Relaxed structures: amorphous Ge27Sb17Te56

A learned potential made each cell by melting and quenching, and DFT then relaxed it at 0 K.

A cell of the glass, with its volume free (Ge26Sb16Te54), relaxed in r2SCAN+rVV10:
96
Lattice="14.7055 0 0 0 14.7055 0 0 0 14.7055" pbc="T T T"
Te 8.183 11.515 0.002
Te 14.021 8.584 0.086
Te 4.044 1.779 0.156
Sb 9.9 5.002 0.319
Te 9.97 7.864 0.548
Te 12.8 5.007 0.906
Te 14.26 12.752 1.083
Ge 6.107 4.735 1.264
Ge 3.768 5.556 1.389
Ge 12.256 7.47 1.731
Te 7.515 2.591 1.839
Te 3.84 8.166 1.829
Sb 0.715 10.261 1.885
Te 9.774 0.336 2.028
Ge 6.727 8.407 2.004
Te 4.705 11.71 1.951
Ge 7.809 13.244 2.005
Sb 11.407 12.37 2.746
Ge 5.515 14.164 2.86
Te 1.237 2.862 3.107
Te 6.783 6.069 3.341
Ge 2.553 5.088 3.449
Te 0.638 6.85 3.526
Te 8.943 11.605 3.827
Sb 13.341 4.329 4
Te 12.539 1.553 4.101
Te 13.051 10.3 4.103
Te 10.246 4.535 4.233
Ge 12.504 7.647 4.294
Te 2.046 13.95 4.332
Ge 4.015 8.391 4.541
Te 6.352 9.587 4.491
Te 4.786 2.472 4.807
Te 9.853 7.241 4.812
Ge 2.346 1.722 5.23
Te 1.857 9.73 5.429
Te 6.026 13.222 5.425
Te 8.872 0.732 5.585
Te 3.597 5.919 5.734
Sb 14.185 14.273 6.119
Ge 1.009 7.019 6.258
Sb 11.057 2.498 6.424
Ge 3.546 12.995 6.354
Te 13.978 4.32 6.863
Sb 7.142 5.163 7.031
Sb 5.965 1.077 7.087
Te 9.442 10.986 7.193
Sb 0.859 1.901 7.491
Ge 9.528 13.71 7.487
Ge 2.763 10.961 7.653
Ge 12.482 11.18 7.668
Ge 9.789 7.673 7.823
Te 12.684 8.323 7.829
Te 6.561 7.838 7.876
Te 0.502 12.399 8.166
Te 11.925 14.58 8.18
Te 3.468 0.121 8.258
Te 9.601 4.941 8.4
Te 5.802 11.309 8.821
Te 5.676 3.592 8.902
Ge 2.961 4.232 8.906
Te 7.991 14.469 9.431
Te 3.496 6.792 9.868
Ge 9.509 10.702 9.868
Te 12.845 2.35 10.325
Te 11.981 11.451 10.4
Te 0.763 9.686 10.508
Te 14.377 5.785 10.635
Ge 6.823 7.333 10.56
Te 9.522 8.214 10.698
Sb 12.876 8.412 10.656
Ge 9.641 2.437 10.877
Ge 4.061 10.976 10.864
Te 2.398 2.664 11.04
Sb 7.431 11.967 11.05
Ge 5.831 4.928 11.917
Te 1.17 13.856 11.851
Sb 12.801 0.063 12.01
Te 6.944 2.414 11.997
Sb 1.684 7.279 11.997
Te 5.94 9.393 12.136
Te 10.577 4.785 12.221
Te 4.819 13.289 12.311
Ge 13.217 4.017 12.515
Te 9.859 0.289 12.557
Sb 14.653 11.404 12.803
Ge 3.803 3.692 12.972
Te 7.038 6.192 14.002
Te 2.333 10.397 13.992
Sb 6.686 0.897 14.405
Te 1.874 4.954 14.384
Te 13.248 1.369 14.46
Ge 3.557 12.675 14.518
Ge 10.554 1.879 14.606
Sb 1.608 14.551 14.615
Te 10.932 11.761 14.697

A cell of the glass, with its volume free (Ge28Sb18Te58), relaxed in r2SCAN+rVV10:
104
Lattice="15.0106 0 0 0 15.0106 0 0 0 15.0106" pbc="T T T"
Te 10.706 0.326 0.045
Ge 8.451 1.849 0.207
Ge 2.476 7.642 0.419
Te 3.777 3.048 0.644
Sb 12.807 9.16 0.607
Ge 8.131 5.945 0.69
Te 12.147 6.329 0.811
Ge 1.206 11.819 0.865
Te 8.655 8.461 1.295
Te 0.854 5.65 1.364
Ge 9.747 13.324 1.441
Sb 1.806 0.88 1.714
Ge 7.243 13.663 1.717
Ge 4.671 13.387 1.79
Ge 6.19 9.58 2.378
Ge 13.647 3.277 2.58
Te 4.906 7.104 2.553
Te 0.216 13.543 2.74
Ge 2.879 4.443 2.938
Te 7.71 0.936 2.965
Te 8.981 4.817 2.961
Te 14.832 9.432 3.023
Ge 10.846 6.822 3.243
Te 3.78 11.337 3.237
Te 4.211 0.363 3.422
Ge 0.011 6.859 3.551
Sb 11.344 13.074 3.587
Te 11.842 1.61 3.782
Te 10.789 10.302 3.772
Te 0.946 2.542 3.943
Te 7.36 12.15 4.242
Te 12.989 5.358 4.374
Ge 6.851 6.165 4.42
Ge 3.322 8.31 4.536
Te 5.575 3.855 4.802
Ge 1.162 12.089 4.915
Sb 9.061 14.3 5.023
Ge 4.804 13.114 5.219
Ge 12.982 9.634 5.268
Te 1.724 6.231 5.439
Sb 13.548 0.71 5.859
Te 13.63 12.179 6.008
Te 10.434 7.317 6.334
Te 9.506 3.272 6.415
Te 5.253 8.031 6.427
Ge 8.387 9.233 6.503
Te 2.204 14.122 6.463
Ge 4.171 4.976 6.796
Te 5.837 0.827 7.062
Te 13.672 3.164 7.271
Te 1.542 9.991 7.374
Te 9.305 11.644 7.511
Te 11.463 14.724 7.519
Te 2.368 3.079 7.625
Te 5.368 11.528 7.638
Ge 7.607 2.516 8.012
Sb 13.094 6.969 8.076
Ge 9.22 5.857 8.273
Sb 3.168 7.84 8.43
Sb 11.27 2.352 8.544
Te 12.535 9.655 8.572
Sb 2.864 12.411 8.707
Te 6.2 4.67 8.762
Te 7.913 8.295 9.068
Sb 14.4 13.099 9.131
Sb 6.751 13.607 9.091
Sb 4.381 2.191 9.244
Ge 14.959 10.296 9.673
Te 11.463 5.615 9.946
Sb 9.769 10.391 9.993
Te 0.325 7.111 10.118
Te 8.519 1.284 10.177
Te 4.792 9.03 10.48
Sb 14.365 3.876 10.597
Te 4.41 14.29 10.616
Te 11.968 12.837 10.715
Te 12.851 1.483 11.265
Sb 8.203 4.064 11.368
Te 7.424 11.658 11.405
Te 1.828 2.487 11.582
Te 2.772 10.508 11.72
Te 0.895 13.478 11.681
Sb 13.702 11.213 12.334
Te 7.455 6.897 12.425
Ge 13.965 7.325 12.358
Ge 0.007 0.787 12.543
Te 5.9 3.156 12.705
Te 11.791 8.877 12.655
Ge 4.734 12.203 12.774
Sb 9.192 13.678 12.79
Te 2.948 6.319 13.084
Te 13.74 4.883 13.192
Te 10.143 3.515 13.383
Ge 7.885 9.529 13.825
Ge 1.667 3.939 14.016
Ge 9.946 6.107 14.012
Te 0.302 8.825 14.087
Te 6.913 14.779 14.069
Sb 5.622 5.529 14.21
Te 9.898 11.526 14.534
Te 3.062 13.686 14.65
Te 5.421 10.108 14.788
Te 14.48 1.713 14.96
Te 13.665 12.385 14.955

A cell of the glass, with its volume free (Ge26Sb16Te54), relaxed in r2SCAN+rVV10:
96
Lattice="14.6045 0 0 0 14.6045 0 0 0 14.6045" pbc="T T T"
Te 9.046 7.028 0.525
Te 6.414 3.308 0.571
Te 14.33 6.543 0.778
Sb 6.914 12.676 0.97
Te 0.55 13.049 1.142
Ge 9.245 1.206 1.238
Te 2.55 9.079 1.173
Te 9.344 11.071 1.157
Te 11.523 14.247 1.359
Ge 2.631 6.273 1.642
Te 2.447 3.287 2.052
Ge 7.079 8.656 2.099
Te 12.549 9.936 2.137
Ge 2.736 12.007 2.405
Sb 11.42 5.384 2.57
Te 5.329 6.597 2.633
Te 13.628 3.595 2.959
Te 7.51 14.515 3.042
Ge 14.284 8.043 3.094
Te 5.629 10.81 3.495
Te 9.206 3.906 3.571
Te 3.393 14.409 3.704
Sb 11.772 1.702 4.362
Te 1.947 6.521 4.386
Te 1.163 11.067 4.432
Ge 3.157 4.039 4.469
Te 9.304 8.358 4.54
Te 13.882 14.331 4.547
Sb 9.555 12.48 4.583
Te 5.688 3.215 4.678
Te 12.455 6.926 4.853
Sb 7.724 5.913 5.052
Sb 5.481 13.319 5.312
Ge 7.2 9.646 5.355
Ge 14.097 4.655 5.617
Sb 3.414 9.409 5.628
Te 11.854 11.067 5.623
Te 1.633 2.366 5.948
Ge 1.85 13.227 5.996
Te 9.643 0.285 6.109
Ge 12.868 13.225 6.726
Te 12.114 3.057 6.788
Te 5.868 8.012 6.908
Te 7.928 11.663 6.852
Ge 14.257 9.736 6.996
Ge 5.961 2.954 7.291
Te 3.951 11.742 7.293
Ge 8.515 3.024 7.371
Te 8.912 5.615 7.654
Te 1.813 8.175 7.685
Te 5.045 0.521 7.913
Ge 10.334 10.108 7.904
Te 4.138 4.83 8.114
Ge 11.41 0.028 8.235
Te 0.219 12.173 8.217
Ge 1.915 3.459 8.317
Te 0.072 5.314 8.644
Te 12.529 8.451 8.761
Ge 7.558 14.222 8.757
Ge 6.365 9.928 9.018
Te 10.845 12.226 9.608
Ge 13.861 0.824 9.728
Te 8.838 1.882 9.772
Te 8.659 8.745 9.97
Sb 13.092 3.502 10.151
Sb 2.473 9.863 10.15
Te 1.764 1.84 10.396
Te 10.81 5.081 10.556
Sb 13.214 10.314 10.739
Te 4.834 8.506 10.815
Ge 4.727 5.506 10.941
Te 6.733 12.579 10.857
Te 5.202 2.471 11.264
Te 7.436 5.747 11.478
Sb 4.286 13.774 11.544
Te 0.678 8.205 11.652
Ge 9.391 10.57 11.841
Te 12.66 0.105 12.023
Sb 7.733 3.044 12.373
Te 14.343 4.189 12.594
Te 11.553 9.134 12.689
Te 2.817 11.55 12.702
Sb 11.952 5.717 13.125
Te 3.323 5.826 13.438
Ge 1.598 13.94 13.434
Te 8.293 14.444 13.637
Ge 8.442 9.304 13.828
Ge 10.529 12.724 13.812
Sb 3.902 2.903 13.939
Ge 0.408 8.989 14.301
Te 5.86 9.389 14.343
Sb 13.079 1.7 14.368
Sb 6.188 6.225 14.432
Te 4.21 14.424 14.379
Ge 13.462 11.04 14.503
Te 10.805 3.449 14.553

A cell of the glass, with its volume free (Ge28Sb18Te58), relaxed in r2SCAN+rVV10:
104
Lattice="15.0967 0 0 0 15.0967 0 0 0 15.0967" pbc="T T T"
Sb 6.022 4.069 0.13
Te 1.226 9.379 0.135
Te 8.839 4.072 0.203
Te 11.874 1.43 0.324
Ge 8.65 7.543 0.363
Te 5.567 13.101 0.505
Ge 3.891 0.732 0.788
Ge 0.503 0.602 0.92
Te 13.688 8.349 0.868
Sb 4.806 8.674 0.923
Te 8.487 10.21 1.324
Sb 1.944 12.366 1.402
Sb 1.609 4.844 1.646
Te 10.944 6.92 1.931
Te 10.952 14.382 1.945
Te 6.537 6.646 1.978
Te 14.273 12.277 2.175
Sb 8.436 1.003 2.386
Te 5.638 2.357 2.396
Sb 2.516 8.234 2.613
Sb 6.029 10.549 2.802
Te 6.98 13.744 2.846
Te 2.356 14.942 2.886
Te 0.235 3.187 3.421
Sb 14.242 7.947 3.718
Te 11.24 2.891 3.785
Sb 12.782 0.431 3.893
Ge 13.332 4.926 3.905
Te 8.729 5.219 3.953
Ge 4.144 4.646 4.215
Te 2.583 10.624 4.194
Te 11.071 10.672 4.165
Ge 11.505 8.016 4.36
Sb 14.831 10.717 4.471
Te 7.189 8.955 4.937
Te 3.928 7.179 5.21
Ge 6.574 4.528 5.305
Te 11.206 14.103 5.736
Ge 9.11 10.535 5.934
Te 7.613 2.142 6.154
Te 2.828 3.279 6.224
Ge 9.426 6.726 6.223
Ge 1.427 7.548 6.246
Te 0.344 14.139 6.178
Ge 10.259 2.624 6.3
Ge 5.633 11.012 6.442
Te 7.776 12.721 6.495
Te 14.182 1.63 6.552
Te 13.663 4.809 6.606
Te 4.277 13.852 7.076
Te 13.334 8.2 7.348
Ge 1.135 5.165 7.376
Te 6.882 6.248 7.363
Te 13.279 10.992 7.552
Ge 0.88 11.57 7.653
Sb 11.693 0.862 7.803
Te 10.367 4.669 7.98
Ge 4.858 3.649 8.087
Te 9.694 9.302 8.136
Sb 1.965 14.977 8.312
Ge 7.734 3.874 8.518
Te 2.001 9.079 8.462
Ge 6.065 15.009 8.731
Te 5.889 9.791 8.896
Te 0.743 3.395 9.421
Te 3.746 5.72 9.505
Ge 14.946 7.724 9.516
Te 8.607 1.113 10.05
Te 4.41 1.722 10.016
Ge 3.832 11.618 9.964
Te 1.105 12.919 10.042
Te 12.061 13.572 9.962
Sb 11.934 10.766 10.064
Ge 13.217 2.768 10.233
Sb 7.677 11.542 10.158
Te 11.643 6.64 10.755
Te 5.65 13.496 10.966
Te 7.146 4.877 11.277
Te 14.394 9.752 11.293
Ge 6.647 2.317 11.393
Sb 2.453 4.303 11.641
Te 10.386 2.455 11.849
Ge 13.212 4.789 11.752
Sb 4.262 7.9 11.76
Te 14.567 1.243 12.006
Te 0.357 6.156 12.454
Ge 6.671 10.529 12.461
Ge 9.549 4.943 12.637
Te 4.007 10.748 12.646
Te 6.968 7.967 12.713
Sb 12.27 14.88 12.709
Ge 12.668 8.095 12.792
Te 10.475 9.636 12.935
Te 9.338 13.313 13.587
Te 6.102 1.379 13.712
Te 13.659 12.696 13.819
Te 3.559 6.235 13.861
Te 1.793 14.101 14.174
Te 12.391 4.541 14.294
Ge 7.483 11.691 14.47
Ge 9.029 1.356 14.728
Te 2.083 2.707 14.939
Sb 11.256 11.617 14.855
Ge 14.613 5.826 15.067

A cell of the glass, with its volume free (Ge26Sb16Te54), relaxed in r2SCAN+rVV10:
96
Lattice="14.6069 0 0 0 14.6069 0 0 0 14.6069" pbc="T T T"
Ge 10.345 9.126 0.014
Ge 13.68 6.719 0.158
Te 3.942 9.779 0.178
Ge 6.421 1.24 0.262
Te 8.05 3.768 0.326
Ge 3.466 3.788 0.384
Te 11.449 5.438 0.526
Te 5.23 6.039 0.539
Sb 10.136 2.08 1.22
Sb 14.219 10.969 1.45
Sb 1.086 0.662 1.701
Te 0.526 3.511 1.697
Te 0.982 7.632 1.774
Te 12.059 12.934 1.933
Te 4.626 2.289 2.345
Ge 4.607 8.203 2.288
Te 8.412 0.071 2.41
Sb 8.418 7.145 2.445
Te 1.897 12.255 2.511
Te 10.795 8.838 2.629
Te 7.01 9.567 2.679
Ge 9.601 11.403 2.73
Sb 6.779 4.085 3.021
Sb 13.275 0.495 3.316
Te 9.905 3.536 3.737
Ge 14.449 7.608 4.147
Te 5.877 12.268 4.236
Ge 1.029 3.702 4.288
Te 3.206 5.287 4.306
Te 12.464 5.985 4.297
Te 13.57 10.012 4.524
Te 2.276 1.449 4.935
Te 3.186 9.402 4.859
Sb 8.989 1.197 5.017
Ge 1.238 11.494 4.973
Te 8.16 6.737 5.351
Ge 1.923 7.205 5.516
Te 13.868 13.433 5.503
Te 6.623 2.593 5.62
Te 9.574 10.666 5.88
Ge 13.925 4.552 6.043
Sb 5.052 14.225 6.199
Te 12.489 2.354 6.323
Ge 6.99 11.01 6.274
Ge 3.62 3.362 6.797
Sb 5.983 8.447 6.816
Ge 10.013 8.096 6.851
Te 2.621 12.869 6.992
Ge 0.902 0.451 7.059
Te 11.091 13.671 7.696
Ge 12.092 11.132 7.766
Te 14.01 8.216 7.92
Ge 1.555 6.798 7.968
Te 6.71 12.921 8.105
Te 1.293 4.149 8.322
Te 4.947 5.508 8.269
Sb 8.003 4.896 8.597
Te 3.954 9.821 8.679
Te 3.903 1.434 8.818
Te 9.01 1.74 8.843
Te 8.01 7.943 8.82
Ge 11.613 2.744 8.929
Te 10.95 5.419 8.861
Te 14.466 11.946 9.245
Sb 13.369 14.595 9.415
Ge 2.916 7.717 9.885
Te 10.53 10.419 9.903
Ge 9.564 13.025 9.869
Sb 3.582 3.884 10.212
Ge 13.478 8.479 10.539
Te 3.382 13.134 10.88
Te 13.527 5.707 10.97
Ge 9.003 2.298 11.408
Ge 12.793 11.288 11.357
Te 7.611 4.519 11.455
Sb 4.323 10.491 11.523
Te 7.089 11.01 11.512
Te 1.294 8.997 11.623
Te 11.597 13.9 11.575
Te 4.625 6.871 11.745
Te 0.69 1.349 11.905
Ge 6.203 13.62 11.936
Sb 10.813 5.626 12.079
Te 11.403 2.879 12.251
Te 4.698 2.173 12.869
Te 8.512 0.341 13.083
Te 0.602 5.27 13.128
Sb 2.888 14.519 13.312
Te 0.348 12.337 13.532
Te 12.737 8.918 13.587
Ge 2.992 7.383 13.817
Te 8.296 7.789 13.795
Sb 13.774 0.259 14.073
Ge 7.003 10.3 14.298
Te 9.553 11.603 14.461
Te 5.471 13.195 14.556

A cell of the glass, with its volume free (Ge28Sb18Te58), relaxed in r2SCAN+rVV10:
104
Lattice="15.103 0 0 0 15.103 0 0 0 15.103" pbc="T T T"
Ge 5.287 8.444 0.017
Te 3.237 1.405 0.136
Te 13.801 8.675 0.205
Ge 14.035 11.433 0.2
Te 4.833 5.492 0.354
Ge 8.418 1.929 0.692
Te 8.979 4.618 0.718
Te 14.603 14.964 0.886
Te 0.672 3.977 1.15
Ge 2.648 11.873 1.454
Ge 2.092 14.538 1.545
Sb 13.375 5.5 1.683
Te 2.639 8.684 1.988
Te 7.58 13.511 2.043
Ge 6.005 11.37 2.176
Ge 3.492 2.877 2.448
Sb 6.736 5.04 2.435
Te 10.373 7.502 2.396
Te 6.666 8.853 2.393
Te 12.054 3.111 2.556
Te 6.2 2.223 2.731
Te 0.03 11.804 2.757
Te 11.27 11.924 2.899
Sb 14.715 1.883 3.23
Sb 0.172 9.032 3.465
Sb 10.345 0.517 3.682
Ge 5.452 14.555 3.664
Te 2.426 0.725 3.957
Ge 10.67 9.578 3.958
Te 4.136 12.037 3.968
Te 3.308 5.88 4.29
Sb 3.965 8.676 4.534
Sb 9.179 13.121 4.589
Te 13.893 5.843 4.978
Te 12.822 0.264 5.144
Ge 11.937 3.961 5.109
Te 9.414 4.633 5.073
Te 8.421 9.749 5.303
Ge 8.654 1.936 5.39
Sb 13.075 12.162 5.405
Te 0.343 3.634 5.543
Te 12.609 9.234 5.703
Te 1.546 9.569 5.89
Te 6.763 14.506 6.083
Sb 3.409 4.153 6.514
Te 6.138 3.612 6.812
Sb 5.744 11.705 6.887
Te 10.845 12.832 7.049
Ge 12.574 2.354 7.078
Ge 4.99 1.209 7.445
Ge 9.685 10.446 7.581
Te 10.054 1.527 7.715
Te 8.028 7.186 8.017
Te 4.689 8.975 7.98
Sb 9.038 4.317 8.143
Te 14.648 12.492 8.203
Te 11.753 5.265 8.277
Te 3.695 13.119 8.276
Ge 10.571 8.047 8.392
Te 2.275 5.96 8.544
Te 15.021 8.381 8.743
Te 7.748 11.772 9.015
Sb 13.022 10.381 9.127
Te 2.195 1.555 9.168
Sb 0.458 3.748 9.613
Sb 2.834 10.635 9.554
Ge 13.293 14.673 9.617
Te 6.352 1.063 9.752
Ge 6.65 9.452 10.059
Ge 5.618 13.507 10.534
Te 11.076 13.402 10.721
Te 13.858 6.794 10.793
Ge 7.943 6.91 10.785
Te 12.724 2.407 11.021
Ge 11.611 4.912 10.959
Te 5.547 5.068 11.028
Ge 3.143 5.96 11.128
Ge 4.114 1.95 11.167
Te 8.972 4.273 11.176
Te 10.494 8.328 11.165
Te 4.792 10.722 11.573
Ge 0.893 12.136 11.571
Sb 9.331 0.513 11.934
Te 13.735 10.606 11.869
Te 14.752 14.502 11.962
Te 1.585 4.06 12.236
Ge 8.53 9.868 12.242
Te 3.648 14.447 12.236
Te 2.432 8.13 12.412
Te 7.766 13.383 12.736
Ge 12.541 12.873 13.017
Sb 0.126 6.597 13.297
Te 6.911 2.026 13.494
Ge 6.868 5.003 13.616
Ge 12.842 2.476 13.676
Te 7.741 7.822 13.898
Te 1.374 11.237 14.091
Te 12.245 5.019 14.157
Te 10.139 10.967 14.275
Sb 5.632 14.638 14.328
Te 10.853 0.759 14.358
Ge 0.17 1.95 14.37
Sb 10.934 8.303 14.764
Te 4.999 11.447 14.916
